Relaxed structures from a DFT study of SiH3(NMe2) adsorbed on bare C54-TiSi2(001)

They can include metastable forms and reference structures, such as a clean host or a free molecule. Learned potentials proposed many of the starting structures, and made any amorphous part.

A slab (2 C, 9 H, 1 N, 65 Si and 32 Ti atoms), relaxed in r2SCAN+rVV10 with the first 48 atoms held:
109
Lattice="12.5473 0 0 -1.763 12.492 0 0 0 27" pbc="T T F"
Si 4.962 0.254 5
Ti 2.242 0.781 5
Si 12.07 1.307 5
Si 9.447 1.816 5
Ti 6.727 2.342 5
Si 4.008 2.869 5
Si 1.384 3.377 5
Ti 11.212 3.904 5
Si 8.493 4.43 5
Si 5.869 4.939 5
Ti 3.15 5.465 5
Si 0.43 5.992 5
Si 10.354 6.5 5
Ti 7.635 7.027 5
Si 4.915 7.553 5
Si 2.292 8.062 5
Ti -0.428 8.588 5
Si 9.4 9.115 5
Si 6.776 9.623 5
Ti 4.057 10.15 5
Si 1.337 10.676 5
Si -1.286 11.184 5
Ti 8.542 11.711 5
Si 5.822 12.238 5
Ti 0 0 7.127
Si 9.828 0.527 7.127
Si 7.204 1.035 7.127
Ti 4.485 1.562 7.127
Si 1.765 2.088 7.127
Si 11.689 2.596 7.127
Ti 8.97 3.123 7.127
Si 6.25 3.65 7.127
Si 3.627 4.158 7.127
Ti 0.907 4.684 7.127
Si 10.735 5.211 7.127
Si 8.112 5.719 7.127
Ti 5.392 6.246 7.127
Si 2.673 6.773 7.127
Si 0.049 7.281 7.127
Ti 9.877 7.808 7.127
Si 7.157 8.334 7.127
Si 4.534 8.842 7.127
Ti 1.815 9.369 7.127
Si -0.905 9.896 7.127
Si 9.019 10.404 7.127
Ti 6.299 10.931 7.127
Si 3.58 11.457 7.127
Si 0.956 11.965 7.127
Ti 6.281 -0.001 9.242
Si 4.474 5.184 9.239
Ti 11.654 6.255 9.235
Ti 8.08 9.371 9.243
Si 3.541 0.577 9.279
Si 0.904 1.085 9.278
Ti 10.754 1.562 9.34
Si 8.07 2.038 9.253
Si 5.431 2.535 9.283
Ti 2.688 3.122 9.258
Si -0.033 3.694 9.318
Si 9.879 4.174 9.253
Ti 7.18 4.685 9.348
Si 8.928 6.838 9.281
Si 6.29 7.326 9.254
Ti 3.609 7.809 9.338
Si 0.914 8.265 9.291
Si 10.825 8.801 9.275
Si 5.355 9.946 9.283
Si 2.715 10.431 9.262
Si 9.881 11.431 9.259
Si 7.248 11.918 9.284
Si 1.834 5.689 9.353
Ti 0.029 10.927 9.364
Si 4.164 6.307 11.336
Si 11.274 0.04 11.39
Ti 8.6 0.717 11.387
Si 3.298 1.889 11.42
Si 7.733 3.129 11.388
Si 10.233 3.069 11.386
Ti 5.123 3.898 11.365
Si -0.654 5.041 11.429
Ti 9.253 5.475 11.362
Si 6.657 6.242 11.398
Si 11.063 7.475 11.394
Ti 5.773 8.651 11.379
Si 0.596 9.404 11.404
Si 3.127 9.353 11.402
Ti 10.417 10.109 11.383
Ti 2.192 11.757 11.381
Si -0.522 12.453 11.399
Si 5.859 1.191 11.462
Ti 0.47 2.463 11.484
Si 2.505 4.287 11.49
Si 8.506 8.189 11.467
Si 7.696 10.545 11.47
Si 4.918 11.321 11.469
Ti 1.338 6.904 11.591
H 0.383 2.925 13.259
Si 0.893 4.517 13.527
N 1.391 6.398 13.687
H 3.439 5.906 13.946
H -0.611 7.001 14.05
H -0.392 4.696 14.281
H 3.028 7.595 14.313
C 2.682 6.558 14.383
H 1.909 4.033 14.521
C 0.382 7.135 14.478
H 0.619 8.203 14.485
H 2.58 6.293 15.441
H 0.368 6.771 15.512

A slab (2 C, 9 H, 1 N, 65 Si and 32 Ti atoms), relaxed in rev-vdW-DF2 with the first 48 atoms held:
109
Lattice="12.6175 0 0 -1.7729 12.5619 0 0 0 27.1512" pbc="T T F"
Si 4.99 0.255 5.028
Ti 2.255 0.785 5.028
Si 12.138 1.314 5.028
Si 9.5 1.826 5.028
Ti 6.765 2.355 5.028
Si 4.03 2.885 5.028
Si 1.392 3.396 5.028
Ti 11.275 3.926 5.028
Si 8.541 4.455 5.028
Si 5.902 4.967 5.028
Ti 3.168 5.496 5.028
Si 0.432 6.026 5.028
Si 10.412 6.536 5.028
Ti 7.678 7.066 5.028
Si 4.942 7.595 5.028
Si 2.305 8.107 5.028
Ti -0.43 8.636 5.028
Si 9.453 9.166 5.028
Si 6.814 9.677 5.028
Ti 4.08 10.207 5.028
Si 1.344 10.736 5.028
Si -1.293 11.247 5.028
Ti 8.59 11.777 5.028
Si 5.855 12.306 5.028
Ti 0 0 7.167
Si 9.883 0.53 7.167
Si 7.244 1.041 7.167
Ti 4.51 1.571 7.167
Si 1.775 2.1 7.167
Si 11.755 2.611 7.167
Ti 9.02 3.141 7.167
Si 6.285 3.67 7.167
Si 3.647 4.181 7.167
Ti 0.912 4.71 7.167
Si 10.795 5.24 7.167
Si 8.157 5.751 7.167
Ti 5.422 6.281 7.167
Si 2.688 6.811 7.167
Si 0.049 7.322 7.167
Ti 9.932 7.852 7.167
Si 7.197 8.381 7.167
Si 4.559 8.892 7.167
Ti 1.825 9.421 7.167
Si -0.91 9.951 7.167
Si 9.069 10.462 7.167
Ti 6.334 10.992 7.167
Si 3.6 11.521 7.167
Si 0.961 12.032 7.167
Ti 6.314 -0.001 9.349
Si 3.613 0.482 9.345
Si 0.958 0.983 9.338
Si 5.409 2.631 9.307
Si -0.008 3.644 9.318
Si 9.953 4.159 9.322
Ti 7.222 4.716 9.295
Si 4.478 5.287 9.331
Si 1.82 5.778 9.316
Si 9.014 6.799 9.31
Si 6.36 7.287 9.331
Ti 3.617 7.855 9.293
Si 0.893 8.431 9.345
Si 10.863 8.904 9.311
Si 5.416 9.933 9.309
Ti 0.026 10.983 9.297
Si 9.895 11.533 9.314
Ti 10.828 1.562 9.36
Si 8.071 2.127 9.377
Ti 2.702 3.141 9.37
Ti -0.882 6.277 9.39
Ti 8.136 9.418 9.352
Si 2.77 10.455 9.383
Si 7.258 12.048 9.357
Si 11.387 0.172 11.448
Si 5.844 1.479 11.437
Si 3.266 1.714 11.428
Ti 0.525 2.308 11.434
Ti 4.907 3.967 11.434
Ti 9.505 5.482 11.436
Ti 1.327 7.111 11.446
Si 11.21 7.748 11.446
Si 8.648 7.979 11.441
Ti 5.947 8.612 11.445
Si 5.074 11.121 11.444
Si 10.147 2.92 11.465
Si 2.196 4.63 11.455
Si -0.375 4.764 11.465
Si 6.762 5.964 11.49
Si 4.086 6.625 11.501
Si 3.218 9.076 11.495
Si 0.506 9.78 11.523
Ti 10.352 10.211 11.45
Si 7.623 10.818 11.476
Si -0.364 12.207 11.522
Ti 8.341 0.728 11.599
Si 7.564 3.557 11.567
Ti 2.378 11.779 11.654
H 8.382 0.709 13.426
Si 6.737 0.155 13.686
N 3.076 12.041 13.747
H 4.054 1.436 14.066
H 3.716 10.024 14.058
H 2.952 0.099 14.508
C 4.004 0.433 14.509
H 2.022 10.352 14.519
C 3.044 10.766 14.509
H 6.47 1.361 14.552
H 5.503 11.635 14.583
H 4.35 0.502 15.557
H 3.367 10.933 15.553

A slab (2 C, 9 H, 1 N, 65 Si and 32 Ti atoms), relaxed in vdW-DF2 with the first 48 atoms held:
109
Lattice="12.8861 0 0 -1.8106 12.8293 0 0 0 27.729" pbc="T T F"
Si 5.096 0.261 5.135
Ti 2.303 0.802 5.135
Si 12.396 1.342 5.135
Si 9.702 1.865 5.135
Ti 6.909 2.405 5.135
Si 4.116 2.946 5.135
Si 1.421 3.468 5.135
Ti 11.515 4.009 5.135
Si 8.722 4.55 5.135
Si 6.028 5.072 5.135
Ti 3.235 5.613 5.135
Si 0.442 6.154 5.135
Si 10.634 6.676 5.135
Ti 7.841 7.217 5.135
Si 5.048 7.757 5.135
Si 2.354 8.28 5.135
Ti -0.44 8.82 5.135
Si 9.654 9.361 5.135
Si 6.959 9.883 5.135
Ti 4.166 10.424 5.135
Si 1.373 10.964 5.135
Si -1.321 11.486 5.135
Ti 8.773 12.027 5.135
Si 5.979 12.568 5.135
Ti 0 0 7.319
Si 10.093 0.541 7.319
Si 7.399 1.063 7.319
Ti 4.606 1.604 7.319
Si 1.813 2.144 7.319
Si 12.005 2.666 7.319
Ti 9.212 3.207 7.319
Si 6.419 3.749 7.319
Si 3.725 4.27 7.319
Ti 0.931 4.811 7.319
Si 11.025 5.352 7.319
Si 8.331 5.873 7.319
Ti 5.538 6.415 7.319
Si 2.745 6.956 7.319
Si 0.05 7.478 7.319
Ti 10.144 8.019 7.319
Si 7.35 8.559 7.319
Si 4.656 9.081 7.319
Ti 1.864 9.622 7.319
Si -0.929 10.163 7.319
Si 9.262 10.685 7.319
Ti 6.469 11.226 7.319
Si 3.677 11.766 7.319
Si 0.982 12.288 7.319
Si 1.003 0.987 9.43
Si 5.518 10.173 9.444
Si 8.203 2.062 9.501
Si 5.573 2.709 9.515
Ti 2.774 3.257 9.536
Si 0.099 3.689 9.462
Si 10.126 4.236 9.463
Si 1.934 5.887 9.528
Si 9.201 6.973 9.477
Si 6.463 7.429 9.453
Ti 3.698 8.04 9.454
Si 0.901 8.598 9.515
Si 11.128 8.992 9.508
Ti 8.289 9.643 9.533
Si 10.043 11.789 9.498
Ti 4.6 12.824 9.523
Si 3.642 0.556 9.61
Ti 11.127 1.616 9.573
Ti 7.432 4.751 9.61
Si 4.537 5.436 9.55
Ti 11.989 6.325 9.614
Ti -0.007 11.208 9.613
Si 7.447 12.378 9.584
Si 2.767 10.651 9.706
Ti 6.133 8.842 11.521
Ti 0.778 2.301 11.569
Si 9.057 3.004 11.612
Si 11.531 3.861 11.561
Ti 4.99 4.102 11.636
Ti 9.566 5.594 11.601
Si 8.796 8.129 11.634
Ti 10.471 10.32 11.593
Si 5.043 11.202 11.624
Si 12.385 0.045 11.696
Si 5.827 1.608 11.69
Si 3.413 1.908 11.713
Si 1.153 4.842 11.672
Si 6.89 6.389 11.688
Ti 1.553 7.37 11.668
Si 11.282 7.743 11.709
Si 7.767 11.169 11.692
Si 4.241 6.819 11.802
Si 3.48 9.182 11.824
Ti 8.166 0.55 11.914
Ti 2.437 12.185 11.879
Si 0.121 9.511 11.953
Si -0.187 11.818 12.332
Si 7.364 4.358 12.708
H 8.385 0.521 13.718
Si 6.752 0.053 14.135
N 3.039 12.357 14.136
H 3.471 10.273 14.428
H 4.181 1.54 14.477
H 1.815 10.747 14.843
H 2.986 0.291 14.868
C 4.048 0.548 14.903
C 2.863 11.056 14.876
H 6.619 1.249 15.016
H 5.452 11.752 14.962
H 3.165 11.168 15.924
H 4.371 0.578 15.95

A slab (2 C, 9 H, 1 N, 65 Si and 32 Ti atoms), relaxed in optB88-vdW with the first 48 atoms held:
109
Lattice="12.6778 0 0 -1.7814 12.6219 0 0 0 27.2808" pbc="T T F"
Si 5.014 0.257 5.052
Ti 2.265 0.789 5.052
Si 12.195 1.321 5.052
Si 9.545 1.835 5.052
Ti 6.797 2.366 5.052
Si 4.05 2.899 5.052
Si 1.398 3.412 5.052
Ti 11.329 3.945 5.052
Si 8.581 4.476 5.052
Si 5.93 4.99 5.052
Ti 3.183 5.522 5.052
Si 0.434 6.054 5.052
Si 10.462 6.568 5.052
Ti 7.714 7.1 5.052
Si 4.966 7.632 5.052
Si 2.316 8.146 5.052
Ti -0.433 8.677 5.052
Si 9.498 9.21 5.052
Si 6.847 9.723 5.052
Ti 4.099 10.256 5.052
Si 1.351 10.787 5.052
Si -1.299 11.3 5.052
Ti 8.631 11.833 5.052
Si 5.883 12.365 5.052
Ti 0 0 7.201
Si 9.93 0.532 7.201
Si 7.279 1.046 7.201
Ti 4.532 1.578 7.201
Si 1.783 2.11 7.201
Si 11.811 2.623 7.201
Ti 9.063 3.156 7.201
Si 6.315 3.688 7.201
Si 3.665 4.201 7.201
Ti 0.916 4.733 7.201
Si 10.847 5.265 7.201
Si 8.196 5.779 7.201
Ti 5.448 6.311 7.201
Si 2.701 6.843 7.201
Si 0.049 7.357 7.201
Ti 9.98 7.889 7.201
Si 7.231 8.421 7.201
Si 4.581 8.934 7.201
Ti 1.834 9.466 7.201
Si -0.914 9.999 7.201
Si 9.113 10.512 7.201
Ti 6.364 11.045 7.201
Si 3.617 11.576 7.201
Si 0.966 12.089 7.201
Si 6.375 7.326 9.336
Ti 3.629 7.899 9.319
Si 10.91 8.951 9.346
Si 5.436 9.987 9.326
Ti 0.029 11.032 9.315
Si 3.635 0.472 9.374
Si 0.956 0.976 9.372
Ti 10.874 1.588 9.407
Si 8.058 2.059 9.355
Si 5.458 2.647 9.374
Ti 2.711 3.162 9.43
Si -0.027 3.655 9.397
Si 10.034 4.205 9.354
Si 4.508 5.319 9.377
Si 1.83 5.823 9.352
Ti 11.786 6.307 9.444
Si 9.05 6.854 9.358
Si 0.894 8.478 9.377
Ti 8.175 9.47 9.389
Si 2.775 10.502 9.426
Si 9.929 11.63 9.358
Si 7.297 12.12 9.391
Ti 4.552 12.612 9.382
Ti 7.29 4.694 9.458
Si 9.286 2.973 11.342
Ti 5.945 8.676 11.443
Si 11.528 0.232 11.502
Si 5.829 1.504 11.509
Si 3.317 1.676 11.463
Ti 0.667 2.324 11.483
Ti 4.855 3.979 11.478
Si 2.051 4.701 11.506
Ti 9.521 5.554 11.489
Si 6.76 6.236 11.535
Si 4.064 6.656 11.543
Ti 1.336 7.179 11.475
Si 11.304 7.833 11.489
Si 8.73 8.056 11.498
Si 3.244 9.107 11.536
Ti 10.378 10.283 11.461
Si 7.643 10.875 11.485
Si 4.999 11.129 11.459
Si -0.533 4.67 11.552
Si 0.455 9.847 11.571
Si -0.38 12.227 11.554
Ti 8.264 0.595 11.678
Ti 2.337 11.807 11.689
Si 7.314 4.065 12.21
H 8.362 0.544 13.494
Si 6.717 0.032 13.78
N 3.038 12.036 13.805
H 4.08 1.391 14.137
H 3.606 9.997 14.113
H 2.931 0.089 14.541
C 3.989 0.389 14.566
H 1.924 10.379 14.561
C 2.957 10.755 14.562
H 5.447 11.534 14.637
H 6.494 1.209 14.681
H 4.317 0.433 15.616
H 3.276 10.905 15.606

The free adsorbate (2 C, 9 H, 1 N and 1 Si atoms), relaxed in optB88-vdW:
13
pbc="F F F"
Si -1.267 0.751 0.721
H -0.825 1.913 1.534
H -2.081 -0.197 1.525
H -2.143 1.278 -0.375
C 0.042 -1.436 -0.348
N 0.145 -0.087 0.189
C 1.282 0.651 -0.343
H 0.963 -2 -0.135
H -0.11 -1.448 -1.443
H -0.794 -1.969 0.118
H 2.218 0.112 -0.13
H 1.222 0.794 -1.438
H 1.349 1.639 0.126

A slab (64 Si and 32 Ti atoms), relaxed in vdW-DF2 with the first 48 atoms held:
96
Lattice="12.8861 0 0 -1.8106 12.8293 0 0 0 27.729" pbc="T T F"
Si 5.096 0.261 5.135
Ti 2.303 0.802 5.135
Si 12.396 1.342 5.135
Si 9.702 1.865 5.135
Ti 6.909 2.405 5.135
Si 4.116 2.946 5.135
Si 1.421 3.468 5.135
Ti 11.515 4.009 5.135
Si 8.722 4.55 5.135
Si 6.028 5.072 5.135
Ti 3.235 5.613 5.135
Si 0.442 6.154 5.135
Si 10.634 6.676 5.135
Ti 7.841 7.217 5.135
Si 5.048 7.757 5.135
Si 2.354 8.28 5.135
Ti -0.44 8.82 5.135
Si 9.654 9.361 5.135
Si 6.959 9.883 5.135
Ti 4.166 10.424 5.135
Si 1.373 10.964 5.135
Si -1.321 11.486 5.135
Ti 8.773 12.027 5.135
Si 5.979 12.568 5.135
Ti 0 0 7.319
Si 10.093 0.541 7.319
Si 7.399 1.063 7.319
Ti 4.606 1.604 7.319
Si 1.813 2.144 7.319
Si 12.005 2.666 7.319
Ti 9.212 3.207 7.319
Si 6.419 3.749 7.319
Si 3.725 4.27 7.319
Ti 0.931 4.811 7.319
Si 11.025 5.352 7.319
Si 8.331 5.873 7.319
Ti 5.538 6.415 7.319
Si 2.745 6.956 7.319
Si 0.05 7.478 7.319
Ti 10.144 8.019 7.319
Si 7.35 8.559 7.319
Si 4.656 9.081 7.319
Ti 1.864 9.622 7.319
Si -0.929 10.163 7.319
Si 9.262 10.685 7.319
Ti 6.469 11.226 7.319
Si 3.677 11.766 7.319
Si 0.982 12.288 7.319
Si 0.975 1.013 9.423
Si 8.231 2.106 9.447
Si 5.608 2.673 9.55
Si 0.07 3.663 9.452
Si 10.14 4.259 9.455
Si 1.941 5.903 9.535
Si 9.202 6.986 9.476
Si 6.491 7.415 9.458
Ti 3.703 8.012 9.527
Si 0.926 8.641 9.521
Si 11.12 9.011 9.503
Si 5.536 10.146 9.473
Si 2.747 10.686 9.533
Si 10.027 11.791 9.516
Ti 4.616 12.816 9.509
Si 3.623 0.59 9.551
Ti 11.085 1.612 9.573
Ti 2.752 3.278 9.552
Ti 7.425 4.769 9.577
Si 4.563 5.404 9.557
Ti -0.887 6.327 9.609
Ti 8.289 9.648 9.56
Ti -0.027 11.239 9.613
Si 7.477 12.312 9.581
Ti 8.279 0.732 11.619
Ti 0.868 2.317 11.574
Si 9.443 2.988 11.58
Si 11.816 4.082 11.606
Ti 9.673 5.625 11.581
Si 8.882 8.124 11.648
Ti 6.177 8.814 11.555
Ti 10.488 10.335 11.604
Ti 2.382 12.11 11.623
Si 12.437 0.075 11.689
Si 3.471 1.888 11.746
Ti 5.162 4.06 11.661
Si 1.447 4.856 11.722
Si 6.989 6.353 11.676
Ti 1.576 7.427 11.667
Si 11.386 7.792 11.68
Si 4.934 11.103 11.657
Si 5.8 1.491 11.766
Si 4.307 6.586 11.812
Si 7.534 11.208 11.821
Si 0.185 9.599 11.895
Si 3.658 8.865 12.167
Si -0.17 11.845 12.429
Si 7.603 4.274 12.609

A slab (64 Si and 32 Ti atoms), relaxed in optB88-vdW with the first 48 atoms held:
96
Lattice="12.6778 0 0 -1.7814 12.6219 0 0 0 27.2808" pbc="T T F"
Si 5.014 0.257 5.052
Ti 2.265 0.789 5.052
Si 12.195 1.321 5.052
Si 9.545 1.835 5.052
Ti 6.797 2.366 5.052
Si 4.05 2.899 5.052
Si 1.398 3.412 5.052
Ti 11.329 3.945 5.052
Si 8.581 4.476 5.052
Si 5.93 4.99 5.052
Ti 3.183 5.522 5.052
Si 0.434 6.054 5.052
Si 10.462 6.568 5.052
Ti 7.714 7.1 5.052
Si 4.966 7.632 5.052
Si 2.316 8.146 5.052
Ti -0.433 8.677 5.052
Si 9.498 9.21 5.052
Si 6.847 9.723 5.052
Ti 4.099 10.256 5.052
Si 1.351 10.787 5.052
Si -1.299 11.3 5.052
Ti 8.631 11.833 5.052
Si 5.883 12.365 5.052
Ti 0 0 7.201
Si 9.93 0.532 7.201
Si 7.279 1.046 7.201
Ti 4.532 1.578 7.201
Si 1.783 2.11 7.201
Si 11.811 2.623 7.201
Ti 9.063 3.156 7.201
Si 6.315 3.688 7.201
Si 3.665 4.201 7.201
Ti 0.916 4.733 7.201
Si 10.847 5.265 7.201
Si 8.196 5.779 7.201
Ti 5.448 6.311 7.201
Si 2.701 6.843 7.201
Si 0.049 7.357 7.201
Ti 9.98 7.889 7.201
Si 7.231 8.421 7.201
Si 4.581 8.934 7.201
Ti 1.834 9.466 7.201
Si -0.914 9.999 7.201
Si 9.113 10.512 7.201
Ti 6.364 11.045 7.201
Si 3.617 11.576 7.201
Si 0.966 12.089 7.201
Si 8.099 2.103 9.334
Si 10.037 4.207 9.347
Si 6.379 7.316 9.339
Ti 3.635 7.886 9.323
Si 10.904 8.958 9.343
Si 5.448 9.976 9.334
Ti 0.04 11.035 9.321
Si 7.299 12.11 9.35
Si 3.634 0.491 9.355
Si 0.947 0.981 9.363
Ti 10.865 1.594 9.402
Si 5.45 2.647 9.391
Si -0.024 3.658 9.391
Ti 7.273 4.716 9.438
Si 4.504 5.314 9.378
Si 1.833 5.822 9.354
Ti -0.89 6.308 9.445
Si 9.052 6.853 9.354
Si 0.89 8.47 9.375
Ti 8.17 9.477 9.426
Si 2.777 10.451 9.392
Si 9.937 11.634 9.362
Ti 4.564 12.608 9.406
Ti 2.706 3.161 9.452
Si 9.507 2.982 11.412
Ti 5.966 8.661 11.441
Si 11.548 0.261 11.506
Ti 8.36 0.714 11.466
Si 3.333 1.623 11.506
Ti 0.682 2.33 11.47
Ti 4.891 3.991 11.489
Si 2.07 4.723 11.517
Ti 9.562 5.559 11.479
Si 6.804 6.227 11.543
Ti 1.327 7.186 11.475
Si 11.318 7.859 11.489
Si 8.756 8.025 11.507
Ti 10.34 10.283 11.453
Si 7.587 10.976 11.5
Si 4.973 11.054 11.478
Ti 2.311 11.758 11.485
Si 5.811 1.514 11.557
Si -0.494 4.682 11.557
Si 4.061 6.647 11.56
Si 3.28 9.038 11.601
Si 0.379 9.877 11.607
Si -0.407 12.21 11.58
Si 7.401 4.019 12.1
